Relaxed structures from a DFT study of these cases:
- interstitial Ar in CoSi2 (Fm-3m)
- Ar on Co's site in CoSi2 (Fm-3m)
- Ar on Si's site in CoSi2 (Fm-3m)

They can include metastable forms and reference structures, such as a clean host or a free molecule. Learned potentials proposed many of the starting structures, and made any amorphous part.

A periodic cell (ArCo64Si128), relaxed in r2SCAN:
193
Lattice="0 10.632 10.632 10.632 0 10.632 10.632 10.632 0" pbc="T T T"
Ar 0.97 0.97 0
Co 2.822 2.822 0
Co 5.401 5.401 0
Co 8.112 8.112 0
Co 10.173 10.173 0
Si 6.717 6.717 1.315
Si 4.1 4.1 1.358
Si 9.202 9.202 1.659
Si 1.839 1.839 1.902
Co 7.98 5.336 2.655
Co 5.336 7.98 2.655
Co 13.287 10.639 2.688
Co 10.639 13.287 2.688
Co 10.613 7.908 2.81
Co 7.908 10.613 2.81
Si 4.016 1.349 4.006
Si 1.349 4.016 4.006
Si 3.993 3.993 3.994
Si 6.653 4.01 3.986
Si 6.64 6.64 4.001
Si 4.01 6.653 3.986
Si 11.964 9.303 4.047
Si 9.303 11.964 4.047
Si 9.26 6.607 4.066
Si 6.607 9.26 4.066
Si 9.278 9.278 4.121
Si 11.918 11.918 4.149
Co 5.314 5.314 5.327
Co 10.632 5.305 5.338
Co 13.304 7.973 5.337
Co 5.305 10.632 5.338
Co 7.973 13.304 5.337
Co 13.292 13.292 5.333
Co 7.94 7.94 5.388
Co 10.614 10.614 5.385
Si 6.604 1.362 6.592
Si 6.644 3.983 6.648
Si 9.289 3.986 6.643
Si 1.362 6.604 6.592
Si 3.983 6.644 6.648
Si 3.986 9.289 6.643
Si 3.989 3.989 6.655
Si 6.62 6.62 6.69
Si 9.303 6.623 6.682
Si 11.961 6.653 6.659
Si 6.623 9.303 6.682
Si 9.284 9.284 6.699
Si 11.971 9.292 6.681
Si 14.624 9.309 6.653
Si 6.653 11.961 6.659
Si 9.292 11.971 6.681
Si 11.967 11.967 6.698
Si 14.621 11.957 6.652
Si 9.309 14.624 6.653
Si 11.957 14.621 6.652
Co 7.967 5.292 8.001
Co 13.309 5.343 7.975
Co 5.292 7.967 8.001
Co 10.631 7.967 7.995
Co 7.967 10.631 7.995
Co 13.301 10.632 7.99
Co 5.343 13.309 7.975
Co 10.632 13.301 7.99
Co 15.946 13.292 7.977
Co 13.292 15.946 7.977
Si 9.179 1.268 9.163
Si 1.268 9.179 9.163
Si 6.65 3.958 9.326
Si 9.305 3.959 9.306
Si 11.956 4.108 9.316
Si 3.958 6.65 9.326
Si 6.636 6.636 9.313
Si 9.288 6.644 9.307
Si 11.969 6.673 9.311
Si 14.641 6.678 9.304
Si 3.959 9.305 9.306
Si 6.644 9.288 9.307
Si 9.302 9.302 9.315
Si 11.964 9.309 9.309
Si 14.634 9.31 9.306
Si 17.271 9.326 9.275
Si 17.272 11.94 9.257
Si 4.108 11.956 9.316
Si 6.673 11.969 9.311
Si 9.309 11.964 9.309
Si 11.964 11.964 9.311
Si 14.625 11.963 9.312
Si 6.678 14.641 9.304
Si 9.31 14.634 9.306
Si 11.963 14.625 9.312
Si 14.616 14.616 9.301
Si 9.326 17.271 9.275
Si 11.94 17.272 9.257
Co 10.605 5.324 10.632
Co 7.969 7.969 10.632
Co 13.302 7.984 10.632
Co 5.324 10.605 10.632
Co 10.634 10.634 10.632
Co 15.977 10.636 10.632
Co 18.646 13.21 10.632
Co 7.984 13.302 10.632
Co 13.292 13.292 10.632
Co 15.937 15.937 10.632
Co 10.636 15.977 10.632
Co 13.21 18.646 10.632
Si 11.956 4.108 11.948
Si 9.302 9.302 11.949
Si 4.108 11.956 11.948
Si 17.282 14.59 11.937
Si 14.59 17.282 11.937
Si 9.305 3.959 11.958
Si 6.636 6.636 11.95
Si 9.288 6.644 11.957
Si 11.969 6.673 11.953
Si 14.641 6.678 11.96
Si 3.959 9.305 11.958
Si 6.644 9.288 11.957
Si 11.964 9.309 11.955
Si 14.634 9.31 11.957
Si 17.271 9.326 11.988
Si 17.272 11.94 12.007
Si 6.673 11.969 11.953
Si 9.309 11.964 11.955
Si 11.964 11.964 11.953
Si 14.625 11.963 11.952
Si 6.678 14.641 11.96
Si 9.31 14.634 11.957
Si 11.963 14.625 11.952
Si 14.616 14.616 11.963
Si 9.326 17.271 11.988
Si 11.94 17.272 12.007
Si 19.811 11.9 12.101
Si 11.9 19.811 12.101
Co 13.309 5.343 13.289
Co 10.631 7.967 13.269
Co 7.967 10.631 13.269
Co 13.301 10.632 13.274
Co 5.343 13.309 13.289
Co 10.632 13.301 13.274
Co 15.946 13.292 13.287
Co 13.292 15.946 13.287
Co 18.599 15.924 13.263
Co 15.924 18.599 13.263
Si 9.303 6.623 14.582
Si 11.961 6.653 14.605
Si 6.623 9.303 14.582
Si 9.284 9.284 14.565
Si 11.971 9.292 14.583
Si 14.624 9.309 14.611
Si 6.653 11.961 14.605
Si 9.292 11.971 14.583
Si 11.967 11.967 14.566
Si 14.621 11.957 14.612
Si 9.309 14.624 14.611
Si 11.957 14.621 14.612
Si 14.621 14.621 14.609
Si 17.276 14.615 14.616
Si 19.921 14.618 14.621
Si 14.615 17.276 14.616
Si 17.252 17.252 14.574
Si 14.618 19.921 14.621
Si 17.236 11.994 14.672
Si 11.994 17.236 14.672
Co 10.632 5.305 15.925
Co 7.94 7.94 15.876
Co 13.304 7.973 15.927
Co 5.305 10.632 15.925
Co 10.614 10.614 15.879
Co 7.973 13.304 15.927
Co 13.292 13.292 15.931
Co 15.946 15.946 15.937
Si 9.278 9.278 17.143
Si 11.918 11.918 17.115
Si 11.964 9.303 17.216
Si 9.303 11.964 17.216
Si 19.892 17.239 17.197
Si 17.239 19.892 17.197
Si 14.648 11.981 17.258
Si 11.981 14.648 17.258
Si 14.625 14.625 17.27
Si 17.285 14.642 17.278
Si 14.642 17.285 17.278
Si 17.272 17.272 17.263
Co 10.613 7.908 18.453
Co 7.908 10.613 18.453
Co 13.287 10.639 18.576
Co 10.639 13.287 18.576
Co 18.612 15.968 18.609
Co 15.968 18.612 18.609
Si 12.471 12.471 19.362
Si 19.834 19.834 19.605
Si 14.732 14.732 19.906
Si 17.349 17.349 19.949

A periodic cell (ArCo63Si128), relaxed in r2SCAN:
192
Lattice="0 10.632 10.632 10.632 0 10.632 10.632 10.632 0" pbc="T T T"
Ar 0 0 0
Co 2.654 2.654 0
Co 5.316 5.316 0
Co 7.978 7.978 0
Si 4.002 4.002 1.334
Si 6.63 6.63 1.334
Si 1.583 1.583 1.583
Si 9.048 9.048 1.583
Co 2.654 0 2.654
Co 0 2.654 2.654
Co 5.324 2.661 2.661
Co 2.661 5.324 2.661
Co 7.971 5.308 2.661
Co 5.308 7.971 2.661
Co 10.632 7.978 2.654
Co 7.978 10.632 2.654
Si 4.002 1.334 4.002
Si 1.334 4.002 4.002
Si 3.986 3.986 3.986
Si 6.643 3.989 3.989
Si 3.989 6.643 3.989
Si 6.646 6.646 3.986
Si 9.298 6.63 4.002
Si 6.63 9.298 4.002
Si 9.303 9.303 4.059
Si 11.961 9.303 4.059
Si 9.303 11.961 4.059
Si 11.961 11.961 4.059
Co 5.316 0 5.316
Co 2.661 2.661 5.324
Co 7.971 2.661 5.308
Co 0 5.316 5.316
Co 5.316 5.316 5.316
Co 10.632 5.316 5.316
Co 2.661 7.971 5.308
Co 7.971 7.971 5.324
Co 13.293 7.971 5.324
Co 5.316 10.632 5.316
Co 10.632 10.632 5.334
Co 7.971 13.293 5.324
Si 6.63 1.334 6.63
Si 3.989 3.989 6.643
Si 6.646 3.986 6.646
Si 9.298 4.002 6.63
Si 1.334 6.63 6.63
Si 3.986 6.646 6.646
Si 6.643 6.643 6.643
Si 9.306 6.649 6.649
Si 11.958 6.649 6.649
Si 4.002 9.298 6.63
Si 6.649 9.306 6.649
Si 14.615 9.306 6.649
Si 6.649 11.958 6.649
Si 14.615 11.958 6.649
Si 9.306 14.615 6.649
Si 11.958 14.615 6.649
Si 9.298 9.298 6.665
Si 11.966 9.298 6.665
Si 9.298 11.966 6.665
Si 11.966 11.966 6.665
Co 7.978 0 7.978
Co 5.308 2.661 7.971
Co 10.632 2.654 7.978
Co 2.661 5.308 7.971
Co 7.971 5.324 7.971
Co 13.293 5.324 7.971
Co 0 7.978 7.978
Co 5.324 7.971 7.971
Co 10.632 7.977 7.977
Co 15.94 7.971 7.971
Co 2.654 10.632 7.978
Co 7.977 10.632 7.977
Co 13.287 10.632 7.977
Co 5.324 13.293 7.971
Co 10.632 13.287 7.977
Co 7.971 15.94 7.971
Si 9.048 1.583 9.048
Si 1.583 9.048 9.048
Si 6.63 4.002 9.298
Si 9.303 4.059 9.303
Si 11.961 4.059 9.303
Si 4.002 6.63 9.298
Si 6.649 6.649 9.306
Si 14.615 6.649 9.306
Si 9.298 6.665 9.298
Si 11.966 6.665 9.298
Si 4.059 9.303 9.303
Si 6.665 9.298 9.298
Si 9.305 9.305 9.305
Si 11.959 9.305 9.305
Si 14.599 9.298 9.298
Si 17.205 9.303 9.303
Si 4.059 11.961 9.303
Si 6.665 11.966 9.298
Si 9.305 11.959 9.305
Si 11.959 11.959 9.305
Si 14.599 11.966 9.298
Si 17.205 11.961 9.303
Si 6.649 14.615 9.306
Si 9.298 14.599 9.298
Si 11.966 14.599 9.298
Si 14.615 14.615 9.306
Si 9.303 17.205 9.303
Si 11.961 17.205 9.303
Co 7.978 2.654 10.632
Co 5.316 5.316 10.632
Co 10.632 5.334 10.632
Co 2.654 7.978 10.632
Co 7.977 7.977 10.632
Co 13.287 7.977 10.632
Co 5.334 10.632 10.632
Co 10.632 10.632 10.632
Co 15.93 10.632 10.632
Co 7.977 13.287 10.632
Co 13.287 13.287 10.632
Co 10.632 15.93 10.632
Si 9.303 4.059 11.961
Si 11.961 4.059 11.961
Si 6.649 6.649 11.958
Si 14.615 6.649 11.958
Si 9.298 6.665 11.966
Si 11.966 6.665 11.966
Si 4.059 9.303 11.961
Si 6.665 9.298 11.966
Si 9.305 9.305 11.959
Si 11.959 9.305 11.959
Si 14.599 9.298 11.966
Si 17.205 9.303 11.961
Si 4.059 11.961 11.961
Si 6.665 11.966 11.966
Si 9.305 11.959 11.959
Si 11.959 11.959 11.959
Si 14.599 11.966 11.966
Si 17.205 11.961 11.961
Si 6.649 14.615 11.958
Si 9.298 14.599 11.966
Si 11.966 14.599 11.966
Si 14.615 14.615 11.958
Si 17.261 14.634 11.966
Si 9.303 17.205 11.961
Si 11.961 17.205 11.961
Si 14.634 17.261 11.966
Si 19.68 12.215 12.215
Si 12.215 19.68 12.215
Co 7.971 5.324 13.293
Co 5.324 7.971 13.293
Co 10.632 7.977 13.287
Co 7.977 10.632 13.287
Co 13.287 10.632 13.287
Co 10.632 13.287 13.287
Co 15.94 13.293 13.293
Co 13.293 15.94 13.293
Si 9.306 6.649 14.615
Si 11.958 6.649 14.615
Si 6.649 9.306 14.615
Si 9.298 9.298 14.599
Si 11.966 9.298 14.599
Si 14.615 9.306 14.615
Si 6.649 11.958 14.615
Si 9.298 11.966 14.599
Si 11.966 11.966 14.599
Si 14.615 11.958 14.615
Si 17.261 11.966 14.634
Si 9.306 14.615 14.615
Si 11.958 14.615 14.615
Si 14.621 14.621 14.621
Si 17.278 14.618 14.618
Si 19.93 14.634 14.634
Si 11.966 17.261 14.634
Si 14.618 17.278 14.618
Si 17.275 17.275 14.621
Si 14.634 19.93 14.634
Co 7.971 7.971 15.94
Co 10.632 10.632 15.93
Co 13.293 13.293 15.94
Co 15.948 15.948 15.948
Si 9.303 9.303 17.205
Si 11.961 9.303 17.205
Si 9.303 11.961 17.205
Si 11.961 11.961 17.205
Si 14.634 11.966 17.261
Si 11.966 14.634 17.261
Si 14.618 14.618 17.278
Si 17.275 14.621 17.275
Si 14.621 17.275 17.275
Si 17.278 17.278 17.278
Si 19.93 17.261 17.261
Si 17.261 19.93 17.261
Si 12.215 12.215 19.68
Si 19.68 19.68 19.68
Si 14.634 14.634 19.93
Si 17.261 17.261 19.93

A periodic cell (ArCo64Si127), relaxed in r2SCAN:
192
Lattice="0 10.632 10.632 10.632 0 10.632 10.632 10.632 0" pbc="T T T"
Co 5.314 5.314 0.001
Co 7.976 7.976 0.001
Ar 1.329 1.329 1.329
Si 3.993 3.993 1.344
Si 6.645 6.645 1.329
Si 9.296 9.296 1.344
Co 5.344 2.68 2.68
Co 2.68 5.344 2.68
Co 10.61 7.946 2.68
Co 7.946 10.61 2.68
Si 3.993 1.344 3.993
Si 1.344 3.993 3.993
Si 3.997 3.997 3.997
Si 6.657 4.001 4.001
Si 6.645 6.645 3.983
Si 9.289 6.633 4.001
Si 4.001 6.657 4.001
Si 6.633 9.289 4.001
Si 9.293 9.293 3.997
Si 11.946 9.296 3.993
Si 9.296 11.946 3.993
Si 11.961 11.961 4.154
Co 5.314 0.001 5.314
Co 2.68 2.68 5.344
Co 0.001 5.314 5.314
Co 5.324 5.324 5.324
Co 7.966 7.966 5.324
Co 13.289 7.976 5.314
Co 10.61 10.61 5.344
Co 7.976 13.289 5.314
Si 6.645 1.329 6.645
Si 6.645 3.983 6.645
Si 9.289 4.001 6.633
Si 1.329 6.645 6.645
Si 3.983 6.645 6.645
Si 6.645 6.645 6.645
Si 9.307 6.645 6.645
Si 11.961 6.645 6.645
Si 4.001 9.289 6.633
Si 6.645 9.307 6.645
Si 14.618 9.304 6.646
Si 6.645 11.961 6.645
Si 9.304 14.618 6.646
Si 4.001 4.001 6.657
Si 9.289 9.289 6.657
Si 11.966 9.297 6.654
Si 9.297 11.966 6.654
Si 11.961 11.961 6.67
Si 14.625 11.956 6.654
Si 11.956 14.625 6.654
Co 10.61 2.68 7.946
Co 2.68 10.61 7.946
Co 7.976 0.001 7.976
Co 7.966 5.324 7.966
Co 13.289 5.314 7.976
Co 0.001 7.976 7.976
Co 5.324 7.966 7.966
Co 10.633 7.975 7.975
Co 15.948 7.974 7.974
Co 7.975 10.633 7.975
Co 13.291 10.631 7.978
Co 5.314 13.289 7.976
Co 10.631 13.291 7.978
Co 15.947 13.288 7.975
Co 7.974 15.948 7.974
Co 13.288 15.947 7.975
Si 9.296 1.344 9.296
Si 6.633 4.001 9.289
Si 9.293 3.997 9.293
Si 11.946 3.993 9.296
Si 4.001 6.633 9.289
Si 6.645 6.645 9.307
Si 14.618 6.646 9.304
Si 9.289 6.657 9.289
Si 11.966 6.654 9.297
Si 1.344 9.296 9.296
Si 3.997 9.293 9.293
Si 6.657 9.289 9.289
Si 9.304 9.304 9.304
Si 11.962 9.304 9.304
Si 14.62 9.302 9.302
Si 17.276 9.304 9.304
Si 3.993 11.946 9.296
Si 6.654 11.966 9.297
Si 9.304 11.962 9.304
Si 11.961 11.961 9.309
Si 14.618 11.96 9.304
Si 17.268 11.956 9.297
Si 6.646 14.618 9.304
Si 9.302 14.62 9.302
Si 11.96 14.618 9.304
Si 14.618 14.618 9.304
Si 9.304 17.276 9.304
Si 11.956 17.268 9.297
Co 7.946 2.68 10.61
Co 10.61 5.344 10.61
Co 2.68 7.946 10.61
Co 7.975 7.975 10.633
Co 13.291 7.978 10.631
Co 5.344 10.61 10.61
Co 10.631 10.631 10.631
Co 15.944 10.631 10.631
Co 7.978 13.291 10.631
Co 13.291 13.291 10.631
Co 10.631 15.944 10.631
Co 15.947 15.947 10.633
Si 9.296 3.993 11.946
Si 3.993 9.296 11.946
Si 11.961 4.154 11.961
Si 6.645 6.645 11.961
Si 9.297 6.654 11.966
Si 11.961 6.67 11.961
Si 14.625 6.654 11.956
Si 6.654 9.297 11.966
Si 9.304 9.304 11.962
Si 11.961 9.309 11.961
Si 14.618 9.304 11.96
Si 17.268 9.297 11.956
Si 4.154 11.961 11.961
Si 6.67 11.961 11.961
Si 9.309 11.961 11.961
Si 11.961 11.961 11.961
Si 14.612 11.961 11.961
Si 17.252 11.961 11.961
Si 19.767 11.961 11.961
Si 6.654 14.625 11.956
Si 9.304 14.618 11.96
Si 11.961 14.612 11.961
Si 14.618 14.618 11.962
Si 17.268 14.625 11.966
Si 9.297 17.268 11.956
Si 11.961 17.252 11.961
Si 14.625 17.268 11.966
Si 11.961 19.767 11.961
Co 7.976 5.314 13.289
Co 5.314 7.976 13.289
Co 10.631 7.978 13.291
Co 15.947 7.975 13.288
Co 7.978 10.631 13.291
Co 13.291 10.631 13.291
Co 10.631 13.291 13.291
Co 15.944 13.291 13.291
Co 21.22 13.334 13.334
Co 7.975 15.947 13.288
Co 13.291 15.944 13.291
Co 13.334 21.22 13.334
Si 9.304 6.646 14.618
Si 11.956 6.654 14.625
Si 6.646 9.304 14.618
Si 9.302 9.302 14.62
Si 11.96 9.304 14.618
Si 14.618 9.304 14.618
Si 6.654 11.956 14.625
Si 9.304 11.96 14.618
Si 11.961 11.961 14.612
Si 14.618 11.962 14.618
Si 17.268 11.966 14.625
Si 9.304 14.618 14.618
Si 11.962 14.618 14.618
Si 14.62 14.62 14.62
Si 17.276 14.618 14.618
Si 19.929 14.625 14.625
Si 11.966 17.268 14.625
Si 14.618 17.276 14.618
Si 17.277 17.277 14.618
Si 14.625 19.929 14.625
Co 7.974 7.974 15.948
Co 13.288 7.975 15.947
Co 10.631 10.631 15.944
Co 15.947 10.633 15.947
Co 7.975 13.288 15.947
Co 13.291 13.291 15.944
Co 10.633 15.947 15.947
Co 15.948 15.948 15.948
Si 9.304 9.304 17.276
Si 11.956 9.297 17.268
Si 9.297 11.956 17.268
Si 11.961 11.961 17.252
Si 14.625 11.966 17.268
Si 11.966 14.625 17.268
Si 14.618 14.618 17.276
Si 17.277 14.618 17.277
Si 14.618 17.277 17.277
Si 17.277 17.277 17.277
Si 19.936 17.277 17.277
Si 17.277 19.936 17.277
Si 11.961 11.961 19.767
Si 14.625 14.625 19.929
Si 17.277 17.277 19.936
Si 19.929 19.929 19.929
Co 13.334 13.334 21.22
Co 21.22 21.22 21.22
